Relaxed point defects in Ba2Sr2Zr3O8Se2 (I4/mmm)

Each is one defect in a periodic cell, named by the atoms that it adds and removes. Nearby atoms may have rearranged, and its site needn't be the most stable one. Unless it was free, the lattice is the bulk crystal's, which may come from another functional.

Ba in place of one O atom (Ba11O39Se10Sr10Zr15, charge +2), loosely relaxed in r2SCAN:
85
Lattice="8.4477 4.2239 0 4.2239 -8.4477 0 2.1119 2.1119 -16.4173" pbc="T T T"
O 8.447 2.113 -16.401
O 6.336 -4.226 -16.313
Ba 8.488 -4.201 -14.462
Ba 4.223 0.003 -14.538
Ba 12.63 -0.031 -14.46
O 6.331 -1.869 -14.396
Ba 8.492 0.05 -14.437
O 2.122 1.871 -14.407
Ba 8.406 4.177 -14.439
O 10.563 -2.114 -14.311
O 10.589 2.041 -14.338
O 6.303 2.184 -14.337
Zr 6.288 -1.69 -12.359
Zr 2.159 1.692 -12.366
O 8.349 -2.129 -12.28
Zr 10.558 -2.112 -12.262
O 12.773 -2.091 -12.283
Zr 10.591 1.973 -12.272
O 8.448 2.113 -12.287
Zr 6.302 2.253 -12.271
O 10.668 -4.159 -12.175
O 4.347 -2.484 -12.249
O 2.502 -0.224 -12.246
O 10.454 -0.063 -12.18
O 5.949 0.225 -12.241
O 4.102 2.486 -12.248
Ba 6.336 -4.221 -11.471
Sr 8.502 -0.002 -10.065
Sr 8.392 4.224 -10.065
Sr 4.221 -0.003 -9.996
Sr 8.705 -4.308 -9.562
Sr 3.968 -4.138 -9.56
Se 6.297 -6.399 -9.468
Se 6.374 -2.05 -9.465
Se 10.56 -2.112 -9.46
Se 6.411 2.018 -9.489
Se 10.479 2.202 -9.492
Se 4.22 -0.005 -6.911
Se 8.486 -0.004 -6.923
Se 8.408 4.232 -6.921
Se 4.246 -4.201 -6.783
Se 8.424 -4.236 -6.786
Sr 6.322 -6.378 -6.198
Sr 6.359 -2.062 -6.198
Sr 10.558 -2.11 -6.152
Sr 6.356 2.079 -6.215
Sr 10.53 2.148 -6.215
O 4.224 -6.335 -4.208
O 10.559 -4.221 -4.168
O 8.458 -2.114 -4.2
O 2.111 -0.001 -4.217
Zr 4.227 0.005 -4.195
O 6.338 -0.002 -4.234
Zr 8.456 -0.001 -4.199
O 10.56 -0.001 -4.163
O 4.216 2.114 -4.181
O 8.45 2.112 -4.191
Zr 8.438 4.229 -4.201
Zr 4.231 -4.216 -4.135
O 6.337 -4.218 -4.132
Zr 8.444 -4.229 -4.14
O 4.225 -2.107 -4.141
Ba 2.106 -2.103 -2.154
Ba 6.337 -6.349 -2.139
O 4.217 -4.277 -2.094
O 8.46 -4.22 -2.091
Ba 6.341 -2.097 -2.133
Ba 10.557 -2.109 -2.135
O 8.414 -0.042 -2.128
O 4.243 0.051 -2.127
Ba 6.342 2.106 -2.143
O 8.456 4.257 -2.128
O 4.226 -2.086 -0.1
Zr 4.223 0.001 -0.055
Zr 8.452 0.001 -0.055
O 8.447 2.087 -0.103
Zr 8.44 4.213 -0.053
O 8.46 -6.326 -0.016
Zr 4.233 -4.213 -0.034
O 6.341 -4.226 -0.019
Zr 8.448 -4.225 -0.036
O 10.559 -4.221 -0.022
O 8.436 -2.12 -0.016
O 2.113 0.006 -0.043
O 10.558 -0.006 -0.036

Ba in place of one O atom (Ba11O39Se10Sr10Zr15, charge +4), loosely relaxed in r2SCAN:
85
Lattice="8.4477 4.2239 0 4.2239 -8.4477 0 2.1119 2.1119 -16.4173" pbc="T T T"
O 4.23 -2.091 -16.34
O 12.685 -2.101 -16.334
O 6.345 -0.023 -16.259
O 10.519 4.242 -16.267
Ba 8.598 -4.222 -14.869
Ba 4.17 0.068 -14.481
Ba 8.364 4.146 -14.47
Ba 8.464 0.016 -14.412
Ba 12.614 0.012 -14.402
O 6.322 2.298 -14.36
O 10.523 -2.134 -14.312
O 10.504 1.928 -14.329
O 6.376 -6.014 -14.193
O 6.397 -2.435 -14.202
O 6.189 0.182 -12.545
O 10.532 4.023 -12.539
O 12.619 -2.348 -12.278
O 4.231 -2.183 -12.266
Zr 10.481 -2.103 -12.263
Zr 6.176 -1.672 -12.331
Zr 1.957 1.653 -12.333
Zr 10.484 1.961 -12.279
O 8.384 2.094 -12.261
Zr 6.27 2.236 -12.298
O 10.104 -4.187 -12.199
O 8.392 -1.808 -12.238
O 4.152 1.919 -12.238
O 10.663 -0.057 -12.145
Ba 7.546 -4.198 -11.948
Sr 8.523 -0.03 -10.037
Sr 4.084 -4.137 -9.896
Sr 4.219 0.054 -9.917
Sr 8.425 4.236 -9.908
Se 6.337 -6.178 -9.709
Se 6.397 -2.205 -9.682
Se 10.615 -2.082 -9.47
Se 6.431 2.01 -9.533
Se 10.527 2.209 -9.535
Sr 8.769 -4.269 -9.25
Se 4.261 -4.217 -6.88
Se 8.436 -0.038 -6.913
Se 4.194 0.058 -6.91
Se 8.4 4.237 -6.889
Se 8.371 -4.227 -6.637
Sr 10.54 2.109 -6.263
Sr 6.275 -6.364 -6.11
Sr 6.287 -2.055 -6.147
Sr 10.574 -2.068 -6.135
Sr 6.365 2.075 -6.134
O 4.225 -6.33 -4.16
Zr 4.218 -4.201 -4.166
O 4.229 -2.108 -4.228
O 2.098 0.025 -4.18
Zr 4.211 0 -4.184
O 6.328 0.011 -4.203
Zr 8.448 0.001 -4.182
O 10.556 -0.014 -4.195
O 8.442 2.117 -4.214
Zr 8.424 4.215 -4.173
O 6.322 -4.238 -4.066
Zr 8.447 -4.217 -4.057
O 10.558 -4.21 -4.142
O 8.426 -2.097 -4.104
O 4.224 2.104 -4.085
Ba 6.323 -6.348 -2.179
Ba 2.091 -2.106 -2.161
O 4.158 -4.151 -2.068
Ba 6.34 -2.109 -2.128
Ba 10.566 -2.077 -2.136
O 4.214 -0.112 -2.112
O 8.471 0.072 -2.088
Ba 6.335 2.093 -2.129
O 8.424 4.163 -2.074
O 8.509 -4.191 -2.045
O 4.243 -6.334 -0.105
Zr 4.252 -0.048 -0.073
O 4.255 2.106 -0.119
Zr 4.21 -4.23 -0.03
O 6.34 -4.2 -0.033
Zr 8.481 -4.177 -0.03
Zr 12.641 -4.208 -0.041
O 8.483 -2.104 -0.035
O 2.105 -0.038 -0.024
O 6.336 -0.023 -0.034
Zr 8.452 0.005 -0.021

Ba in place of one O atom (Ba11O39Se10Sr10Zr15, charge +3, atomic moments summing to 0.3 μB), loosely relaxed in r2SCAN:
85
Lattice="8.4477 4.2239 0 4.2239 -8.4477 0 2.1119 2.1119 -16.4173" pbc="T T T"
O 6.282 -0.005 -16.362
O 10.503 4.232 -16.392
Ba 8.378 4.197 -14.461
O 6.302 -6.193 -14.351
Ba 8.4 -4.209 -14.442
O 10.469 -2.122 -14.379
Ba 4.159 -0.007 -14.45
Ba 8.416 0.018 -14.423
Ba 12.623 -0.007 -14.411
O 10.534 2.09 -14.359
O 6.281 2.191 -14.4
O 6.265 -2.275 -14.34
O 6.282 0.021 -12.488
Zr 10.509 -2.109 -12.363
O 12.632 -2.129 -12.378
Zr 6.274 2.135 -12.387
O 4.143 2.21 -12.357
Zr 6.29 -6.473 -12.343
O 10.561 -4.219 -12.252
O 4.186 -2.232 -12.283
O 8.36 -2.171 -12.293
Zr 6.251 -1.947 -12.326
O 10.431 -0.025 -12.291
Zr 10.528 2.024 -12.319
O 8.396 2.161 -12.343
O 10.515 4.2 -12.313
Sr 8.482 4.181 -10.663
Ba 8.261 -4.219 -10.391
Sr 8.466 -0.048 -10.176
Sr 4.169 -4.126 -10.09
Sr 4.026 -0.03 -10.002
Se 6.291 1.838 -9.703
Se 6.15 -6.359 -9.617
Se 6.229 -2.024 -9.592
Se 10.614 -1.995 -9.617
Se 10.42 2.12 -9.558
Sr 10.619 -4.341 -8.206
Se 4.206 -4.258 -6.933
Se 8.253 -4.145 -6.871
Se 8.393 0.009 -6.923
Se 4.154 0.072 -6.914
Se 8.666 4.228 -6.805
Sr 6.223 -2.029 -6.3
Sr 10.579 2.032 -6.298
Sr 6.319 -6.283 -6.173
Sr 10.524 -1.967 -5.925
Sr 6.297 1.976 -5.827
O 10.518 -4.227 -4.281
O 4.185 -2.104 -4.254
O 4.136 -6.321 -4.165
O 6.303 -4.255 -4.163
Zr 4.212 -4.198 -4.176
O 8.453 -2.103 -4.166
Zr 4.139 -0.018 -4.174
O 6.292 0.009 -4.207
Zr 8.409 0.003 -4.169
O 10.522 0.008 -4.226
O 4.224 2.116 -4.198
O 8.361 2.115 -4.167
Zr 8.405 -4.206 -4.147
O 2.068 0.037 -4.084
Zr 8.413 4.23 -4.135
Ba 6.287 -6.325 -2.111
O 4.167 -4.155 -2.12
O 8.435 -4.213 -2.123
Ba 2.057 -2.126 -2.12
Ba 6.291 -2.092 -2.122
Ba 10.525 -2.094 -2.084
O 4.215 -0.053 -2.127
O 8.413 0.021 -2.114
Ba 6.289 2.104 -2.074
O 8.345 4.204 -2.102
O 4.185 -6.331 -0.105
O 8.393 -6.334 -0.074
Zr 8.397 -4.218 -0.052
O 2.058 -0.022 -0.056
Zr 4.165 -0.007 -0.065
Zr 4.179 -4.224 -0.039
O 6.285 -4.206 -0.046
O 10.506 -4.226 -0.001
Zr 12.617 -4.214 -0.037
O 8.406 -2.108 -0.04
O 6.291 -0.001 -0.032
Zr 8.405 -0.003 -0.038
O 10.514 0.013 -0.035

Ba in place of one Se atom (Ba11O40Se9Sr10Zr15, charge +2), loosely relaxed in r2SCAN:
85
Lattice="8.4477 4.2239 0 4.2239 -8.4477 0 2.1119 2.1119 -16.4173" pbc="T T T"
O 12.661 -2.107 -16.381
O 6.332 -0.002 -16.376
O 12.663 2.101 -16.409
O 6.376 -6.387 -14.376
Ba 8.447 -4.238 -14.362
Ba 4.191 0.007 -14.368
Ba 12.665 0.013 -14.37
Ba 8.444 4.23 -14.37
O 6.348 -2.131 -14.326
O 10.526 -2.109 -14.328
Ba 8.446 0.004 -14.345
O 6.324 2.118 -14.33
O 10.548 2.105 -14.337
Zr 6.322 -6.322 -12.268
O 6.319 -4.229 -12.254
Zr 6.347 -2.117 -12.278
Zr 10.559 -2.089 -12.278
O 12.664 -2.107 -12.271
O 4.22 2.13 -12.251
Zr 6.315 2.095 -12.277
Zr 10.528 2.129 -12.287
O 10.547 4.216 -12.26
O 10.555 -4.221 -12.229
O 4.216 -2.114 -12.23
O 8.447 -2.133 -12.223
O 6.298 -0.011 -12.235
O 10.576 0.008 -12.232
O 8.428 2.129 -12.238
Sr 4.128 -4.124 -10.416
Sr 8.536 -4.146 -10.415
Sr 4.291 -0.088 -10.422
Sr 8.353 4.144 -10.427
Sr 8.444 -0.002 -10.083
Se 6.336 -2.22 -9.517
Se 10.662 -2.11 -9.517
Se 6.225 2.105 -9.515
Se 10.542 2.226 -9.517
Ba 6.329 -6.335 -8.441
Se 4.309 -4.342 -6.913
Se 8.323 -4.321 -6.914
Se 8.439 -0.005 -6.944
Se 4.128 0.115 -6.917
Se 8.56 4.315 -6.915
Sr 10.52 -2.15 -6.308
Sr 6.291 -2.082 -6.314
Sr 6.361 2.146 -6.314
Sr 10.591 2.076 -6.316
Sr 6.328 -6.338 -5.406
O 10.552 -4.229 -4.279
O 4.219 -2.115 -4.275
O 8.468 -2.115 -4.224
O 6.332 -0.027 -4.223
Zr 8.441 -0.004 -4.209
O 10.552 0.021 -4.218
O 8.419 2.106 -4.227
O 4.216 -6.335 -4.073
Zr 4.177 -4.198 -4.138
O 6.333 -4.229 -4.07
Zr 8.468 -4.187 -4.139
O 2.104 -0.001 -4.073
Zr 4.258 -0.031 -4.139
O 4.217 2.106 -4.072
Zr 8.413 4.181 -4.143
O 4.169 -4.152 -2.095
O 8.513 -4.18 -2.096
Ba 2.084 -2.103 -2.099
Ba 6.346 -2.122 -2.097
Ba 10.562 -2.098 -2.099
O 4.27 -0.076 -2.098
O 8.443 -0.015 -2.131
Ba 6.323 2.094 -2.099
O 8.367 4.165 -2.108
Ba 6.331 -6.339 -1.971
O 2.111 0.002 -0.056
O 4.221 -6.335 -0.038
Zr 4.211 -4.212 -0.005
O 6.329 -4.23 -0.037
Zr 8.45 -4.214 -0.005
Zr 12.653 -4.231 -0.011
O 8.43 -2.112 0.001
Zr 4.226 -0.015 -0.006
O 6.332 0.004 0.001
Zr 8.438 -0.001 -0.025
O 4.216 2.11 -0.029
O 8.445 2.099 -0.029

Ba in place of one Se atom (Ba11O40Se9Sr10Zr15, charge +4), loosely relaxed in r2SCAN:
85
Lattice="8.4477 4.2239 0 4.2239 -8.4477 0 2.1119 2.1119 -16.4173" pbc="T T T"
O 12.679 -2.107 -16.395
O 10.553 0.012 -16.379
O 8.437 2.118 -16.38
O 12.669 2.104 -16.391
O 6.338 -0.015 -16.339
O 6.359 -6.328 -14.376
Ba 8.499 -4.197 -14.411
Ba 4.242 -0.051 -14.419
Ba 8.454 -0.002 -14.357
Ba 12.643 0.051 -14.419
Ba 8.401 4.191 -14.422
O 6.354 -2.217 -14.308
O 10.628 -2.105 -14.306
O 6.237 2.112 -14.308
O 10.549 2.197 -14.31
Zr 6.338 -6.335 -12.449
Zr 6.377 -2.15 -12.274
Zr 10.598 -2.075 -12.273
Zr 6.299 2.072 -12.274
Zr 10.52 2.147 -12.281
O 10.558 -4.223 -12.211
O 4.225 -2.113 -12.213
O 8.49 -2.142 -12.219
O 6.307 -0.043 -12.23
O 10.587 0.041 -12.223
O 8.404 2.14 -12.229
O 6.347 -4.293 -12.035
O 12.74 -2.102 -12.046
O 4.156 2.101 -12.027
O 10.548 4.291 -12.047
Sr 8.635 -4.066 -10.38
Sr 4.067 -4.037 -10.389
Sr 4.383 -0.186 -10.39
Sr 8.267 4.065 -10.39
Sr 8.453 -0.001 -10.057
Se 6.374 -2.245 -9.5
Se 10.704 -2.078 -9.499
Se 6.21 2.077 -9.501
Se 10.527 2.251 -9.5
Ba 6.338 -6.336 -8.607
Se 4.342 -4.378 -6.993
Se 8.296 -4.347 -6.991
Se 8.451 -0.004 -6.954
Se 4.107 0.154 -6.989
Se 8.606 4.343 -6.999
Sr 10.523 -2.167 -6.331
Sr 6.284 -2.077 -6.334
Sr 10.616 2.07 -6.338
Sr 6.374 2.16 -6.334
Sr 6.34 -6.334 -5.496
O 10.558 -4.227 -4.355
O 4.225 -2.116 -4.343
O 8.428 2.111 -4.256
Zr 4.195 -4.206 -4.173
Zr 8.471 -4.191 -4.173
O 8.469 -2.118 -4.248
Zr 4.257 -0.028 -4.172
O 6.332 -0.022 -4.243
Zr 8.447 -0.003 -4.242
O 10.566 0.018 -4.234
Zr 8.426 4.186 -4.201
O 4.232 -6.334 -4.12
O 6.343 -4.234 -4.115
O 2.108 0.007 -4.119
O 4.214 2.105 -4.105
Ba 2.094 -2.115 -2.153
Ba 10.567 -2.086 -2.151
O 8.36 4.176 -2.151
O 8.522 -4.178 -2.112
O 4.197 -4.143 -2.112
Ba 6.357 -2.122 -2.135
O 4.267 -0.09 -2.112
O 8.438 -0.007 -2.136
Ba 6.323 2.087 -2.149
Ba 6.351 -6.331 -2.017
O 4.233 -6.341 -0.064
O 2.104 -0.004 -0.066
Zr 8.435 0.012 -0.052
Zr 8.436 4.215 -0.103
Zr 4.229 -4.228 -0.032
O 6.351 -4.236 0
Zr 8.476 -4.204 -0.029
Zr 4.217 -0.029 -0.031
O 4.22 2.108 -0.005
O 8.449 2.114 -0.024

Ba in place of one Se atom (Ba11O40Se9Sr10Zr15, charge +3, atomic moments summing to 0.4 μB), relaxed in r2SCAN:
85
Lattice="8.4477 4.2239 0 4.2239 -8.4477 0 2.1119 2.1119 -16.4173" pbc="T T T"
O 12.666 -2.109 -16.37
O 6.331 -0.007 -16.353
O 10.544 0.005 -16.396
O 8.439 2.118 -16.397
O 12.663 2.102 -16.394
O 6.364 -6.337 -14.357
Ba 8.463 -4.222 -14.38
Ba 4.21 -0.02 -14.388
Ba 8.445 -0.001 -14.354
Ba 12.658 0.027 -14.386
Ba 8.42 4.215 -14.388
O 6.352 -2.163 -14.32
O 10.552 -2.109 -14.32
O 6.289 2.117 -14.321
O 10.543 2.136 -14.322
Zr 6.327 -6.335 -12.35
Zr 6.359 -2.132 -12.281
Zr 10.571 -2.085 -12.281
Zr 6.306 2.082 -12.281
Zr 10.522 2.131 -12.287
O 6.324 -4.246 -12.179
O 10.55 -4.225 -12.214
O 4.218 -2.113 -12.216
O 8.461 -2.14 -12.212
O 12.682 -2.116 -12.203
O 6.299 -0.024 -12.228
O 10.58 0.021 -12.221
O 4.197 2.112 -12.171
O 8.417 2.135 -12.226
O 10.551 4.241 -12.188
Sr 4.098 -4.084 -10.413
Sr 8.579 -4.107 -10.4
Sr 4.333 -0.137 -10.412
Sr 8.306 4.104 -10.411
Sr 8.444 -0.004 -10.064
Se 6.338 -2.237 -9.504
Se 10.683 -2.098 -9.507
Se 6.211 2.093 -9.507
Se 10.538 2.238 -9.502
Ba 6.325 -6.338 -8.474
Se 4.307 -4.353 -6.945
Se 8.312 -4.321 -6.948
Se 8.445 -0.002 -6.947
Se 4.123 0.13 -6.946
Se 8.57 4.318 -6.947
Sr 10.518 -2.162 -6.306
Sr 6.279 -2.078 -6.311
Sr 10.602 2.075 -6.315
Sr 6.365 2.157 -6.311
Sr 6.331 -6.337 -5.439
O 10.551 -4.227 -4.308
O 4.217 -2.114 -4.299
O 8.463 -2.115 -4.228
O 6.328 -0.022 -4.224
Zr 8.44 -0.002 -4.214
O 10.554 0.018 -4.218
O 8.422 2.109 -4.229
Zr 8.415 4.185 -4.158
O 4.222 -6.334 -4.083
Zr 4.181 -4.201 -4.148
O 6.334 -4.232 -4.081
Zr 8.465 -4.188 -4.148
O 2.101 0.003 -4.083
Zr 4.253 -0.029 -4.149
O 4.213 2.106 -4.081
O 8.521 -4.177 -2.099
O 4.175 -4.143 -2.098
Ba 2.087 -2.107 -2.116
Ba 6.347 -2.122 -2.109
Ba 10.561 -2.092 -2.114
O 4.267 -0.085 -2.099
O 8.438 -0.008 -2.124
Ba 6.317 2.093 -2.115
O 8.354 4.17 -2.113
Ba 6.336 -6.336 -1.987
O 2.103 0 -0.053
O 4.224 -6.337 -0.047
Zr 4.215 -4.218 -0.015
O 6.335 -4.233 -0.025
Zr 8.457 -4.21 -0.014
Zr 4.22 -0.02 -0.015
Zr 8.435 0.004 -0.032
O 4.214 2.108 -0.018
O 8.445 2.108 -0.007
Zr 8.429 4.216 -0.042

Ba in place of one Zr atom (Ba11O40Se10Sr10Zr14, charge -2), relaxed in r2SCAN:
85
Lattice="8.4477 4.2239 0 4.2239 -8.4477 0 2.1119 2.1119 -16.4173" pbc="T T T"
Zr 6.323 -2.086 -16.41
Zr 10.537 -2.123 -16.412
Zr 6.363 2.124 -16.412
Zr 10.572 2.087 -16.415
O 6.325 -6.336 -14.506
O 10.36 -2.145 -14.366
O 6.301 -1.909 -14.366
O 10.585 1.913 -14.368
O 6.547 2.147 -14.368
Ba 8.392 -4.271 -14.273
Ba 12.72 -0.057 -14.267
Ba 8.448 0 -14.302
Ba 4.174 0.054 -14.275
Ba 8.508 4.27 -14.272
O 6.371 -3.978 -12.525
O 12.427 -2.098 -12.515
O 4.468 2.087 -12.539
O 10.547 3.98 -12.525
Zr 10.491 -2.135 -12.24
Zr 6.311 -2.046 -12.239
O 8.393 -2.04 -12.172
O 10.492 -0.053 -12.19
O 6.401 0.054 -12.186
Zr 10.582 2.046 -12.241
Zr 6.399 2.136 -12.242
O 8.501 2.056 -12.175
O 10.549 -4.223 -12.133
O 4.224 -2.125 -12.137
Ba 6.34 -6.334 -11.902
Sr 8.444 0.002 -10.262
Sr 4.194 -4.187 -9.996
Sr 8.48 -4.191 -10.013
Sr 4.254 -0.031 -9.994
Sr 8.41 4.194 -10.02
Se 6.35 -2.111 -9.464
Se 10.567 -2.092 -9.465
Se 6.331 2.1 -9.466
Se 10.542 2.123 -9.466
Se 6.334 -6.337 -8.992
Se 4.22 -4.199 -6.887
Se 8.47 -4.212 -6.89
Se 4.232 -0.027 -6.888
Se 8.44 -0.001 -6.938
Se 8.421 4.216 -6.903
Sr 6.351 -2.118 -6.228
Sr 10.566 -2.093 -6.228
Sr 6.321 2.095 -6.229
Sr 10.544 2.119 -6.229
Sr 6.34 -6.336 -6.056
O 4.228 -6.332 -4.211
Zr 4.216 -4.214 -4.166
O 6.332 -4.231 -4.204
Zr 8.457 -4.22 -4.168
O 10.557 -4.224 -4.175
O 4.224 -2.108 -4.164
O 8.441 -2.113 -4.207
O 2.115 0.006 -4.212
Zr 4.231 -0.005 -4.168
O 6.342 0.008 -4.202
Zr 8.451 0 -4.183
O 10.557 -0.005 -4.225
O 4.222 2.113 -4.22
O 8.455 2.107 -4.217
Zr 8.439 4.219 -4.186
O 8.459 4.218 -2.164
Ba 6.333 -6.332 -2.066
O 4.191 -4.219 -2.131
O 8.423 -4.246 -2.132
Ba 2.11 -2.108 -2.079
Ba 6.341 -2.113 -2.086
Ba 10.558 -2.112 -2.081
O 4.236 0.038 -2.132
O 8.478 -0.015 -2.141
Ba 6.34 2.108 -2.082
O 4.22 -6.307 -0.056
O 6.307 -4.215 -0.107
O 10.53 -4.226 -0.064
O 4.231 -2.083 -0.114
O 8.444 -2.139 -0.11
O 6.364 -0.009 -0.117
O 10.559 0.002 -0.079
O 4.226 2.114 -0.08
O 8.449 2.082 -0.058
O 2.142 0.004 -0.049
Zr 8.447 4.224 -0.01

Ba in place of one Zr atom (Ba11O40Se10Sr10Zr14, charge -1, atomic moments summing to 0.6 μB), loosely relaxed in r2SCAN:
85
Lattice="8.4477 4.2239 0 4.2239 -8.4477 0 2.1119 2.1119 -16.4173" pbc="T T T"
Zr 6.343 -6.329 -16.385
Zr 6.334 -2.075 -16.407
O 4.255 2.133 -16.401
Zr 6.377 2.131 -16.415
O 6.203 -6.42 -14.457
O 6.342 -1.847 -14.379
O 6.655 2.147 -14.398
Ba 8.421 -4.233 -14.329
O 10.491 -2.148 -14.336
Ba 12.695 -0.088 -14.267
Ba 4.143 0.001 -14.299
Ba 8.456 0.014 -14.321
O 10.556 2.056 -14.349
Ba 8.535 4.288 -14.222
O 4.477 2.073 -12.764
O 6.311 -3.976 -12.685
Zr 6.303 -2.069 -12.267
Zr 6.368 2.092 -12.3
O 10.559 -4.243 -12.154
O 4.204 -2.09 -12.159
Zr 10.498 -2.136 -12.232
O 12.466 -2.094 -12.159
O 10.453 -0.053 -12.233
O 6.441 0.026 -12.218
O 8.471 2.078 -12.16
Zr 10.557 2.054 -12.229
O 10.461 4.023 -12.219
O 8.392 -2.135 -12.089
Ba 6.478 -6.236 -11.803
Sr 8.376 -0.042 -10.253
Sr 8.346 4.118 -10.34
Sr 8.554 -4.086 -9.987
Sr 4.137 -0.197 -9.972
Sr 12.52 -0.082 -10.034
Se 6.27 -2.242 -9.49
Se 6.164 2.042 -9.532
Se 10.516 -2.122 -9.416
Se 10.468 2.008 -9.442
Se 6.042 -6.661 -8.854
Se 8.509 4.303 -7.031
Se 4.235 -4.202 -6.883
Se 8.452 -4.232 -6.917
Se 4.26 -0.012 -6.873
Se 8.422 0.006 -6.947
Sr 6.347 2.13 -6.259
Sr 6.359 -2.122 -6.223
Sr 10.559 -2.08 -6.229
Sr 10.556 2.115 -6.24
Sr 6.385 -6.291 -5.939
O 10.59 -4.196 -4.272
O 8.467 2.143 -4.296
O 4.256 -6.32 -4.212
Zr 4.226 -4.195 -4.167
O 6.36 -4.215 -4.202
Zr 8.481 -4.196 -4.168
O 4.254 -2.093 -4.152
O 8.471 -2.092 -4.235
O 2.127 0.033 -4.222
Zr 4.256 0.009 -4.158
O 6.359 0.029 -4.169
Zr 8.464 0.02 -4.195
O 10.575 0.028 -4.235
O 4.244 2.138 -4.211
Zr 8.469 4.244 -4.163
O 8.521 0.011 -2.152
O 8.462 4.227 -2.16
O 4.213 -4.232 -2.127
O 8.465 -4.203 -2.137
Ba 2.129 -2.094 -2.075
Ba 6.353 -2.103 -2.089
Ba 10.579 -2.085 -2.068
O 4.207 0.061 -2.131
Ba 6.355 2.12 -2.077
Ba 6.349 -6.318 -2.047
O 6.38 0 -0.174
O 8.458 -6.316 -0.086
O 2.124 -4.224 -0.057
O 6.34 -4.202 -0.08
O 10.544 -4.198 -0.097
O 4.235 -2.072 -0.143
O 8.452 -2.115 -0.063
O 8.473 2.099 -0.087
O 4.244 -6.305 -0.009
Zr 8.456 -4.223 -0.002
Zr 8.46 -0.004 -0.011

Sr in place of one O atom (Ba10O39Se10Sr11Zr15, charge +2), relaxed in r2SCAN:
85
Lattice="8.4477 4.2239 0 4.2239 -8.4477 0 2.1119 2.1119 -16.4173" pbc="T T T"
O 8.447 2.113 -16.364
O 6.335 -4.226 -16.326
Ba 4.222 0.002 -14.548
Ba 8.455 -4.192 -14.443
O 6.306 -1.874 -14.394
Ba 8.477 0.041 -14.433
Ba 12.661 -0.037 -14.437
O 2.145 1.874 -14.402
Ba 8.418 4.188 -14.432
O 10.562 -2.113 -14.298
O 10.624 2.016 -14.329
O 6.27 2.207 -14.328
O 8.325 -2.244 -12.257
Zr 10.553 -2.114 -12.255
O 12.799 -1.983 -12.26
Zr 6.276 -1.755 -12.338
O 2.471 -0.188 -12.305
O 5.972 0.187 -12.3
Zr 2.168 1.755 -12.342
Zr 10.577 1.977 -12.272
O 8.448 2.11 -12.309
Zr 6.307 2.247 -12.271
O 10.742 -4.161 -12.16
O 4.375 -2.596 -12.166
O 10.382 -0.064 -12.162
O 4.078 2.595 -12.17
Sr 6.342 -4.224 -11.421
Sr 8.383 4.231 -10.051
Sr 4.223 -0.003 -9.964
Sr 8.51 -0.009 -10.049
Sr 8.725 -4.304 -9.631
Sr 3.951 -4.145 -9.637
Se 6.299 -6.333 -9.514
Se 6.374 -2.119 -9.512
Se 10.561 -2.112 -9.459
Se 6.41 2.01 -9.504
Se 10.483 2.208 -9.503
Se 4.22 -0.003 -6.911
Se 8.477 -0.002 -6.921
Se 8.421 4.23 -6.92
Se 4.236 -4.201 -6.818
Se 8.436 -4.235 -6.819
Sr 6.325 -6.358 -6.193
Sr 6.355 -2.079 -6.194
Sr 10.56 -2.111 -6.161
Sr 6.351 2.087 -6.21
Sr 10.539 2.139 -6.21
O 4.227 -6.334 -4.212
O 6.337 -4.215 -4.153
O 10.56 -4.223 -4.177
O 8.458 -2.114 -4.203
O 2.112 0.002 -4.208
Zr 4.227 0.007 -4.188
O 6.338 -0.001 -4.24
Zr 8.454 -0.003 -4.194
O 10.56 -0.002 -4.163
O 4.214 2.114 -4.186
O 8.453 2.112 -4.198
Zr 8.441 4.23 -4.196
Zr 4.23 -4.216 -4.147
Zr 8.446 -4.228 -4.15
O 4.222 -2.106 -4.15
Ba 2.106 -2.104 -2.154
Ba 6.334 -6.345 -2.135
O 4.231 -4.268 -2.102
O 8.456 -4.22 -2.096
Ba 6.339 -2.1 -2.131
Ba 10.56 -2.109 -2.132
O 8.401 -0.042 -2.126
O 4.259 0.051 -2.123
Ba 6.344 2.109 -2.139
O 8.446 4.253 -2.127
O 4.229 -2.08 -0.094
O 2.113 -0.001 -0.059
O 10.559 0.003 -0.057
O 8.442 2.082 -0.097
O 8.467 -6.323 -0.025
Zr 4.231 -4.209 -0.033
O 6.339 -4.221 -0.007
Zr 8.448 -4.224 -0.033
O 10.558 -4.225 -0.01
O 8.428 -2.122 -0.027
Zr 4.22 0.012 -0.047
Zr 8.454 -0.009 -0.049
Zr 8.441 4.211 -0.047
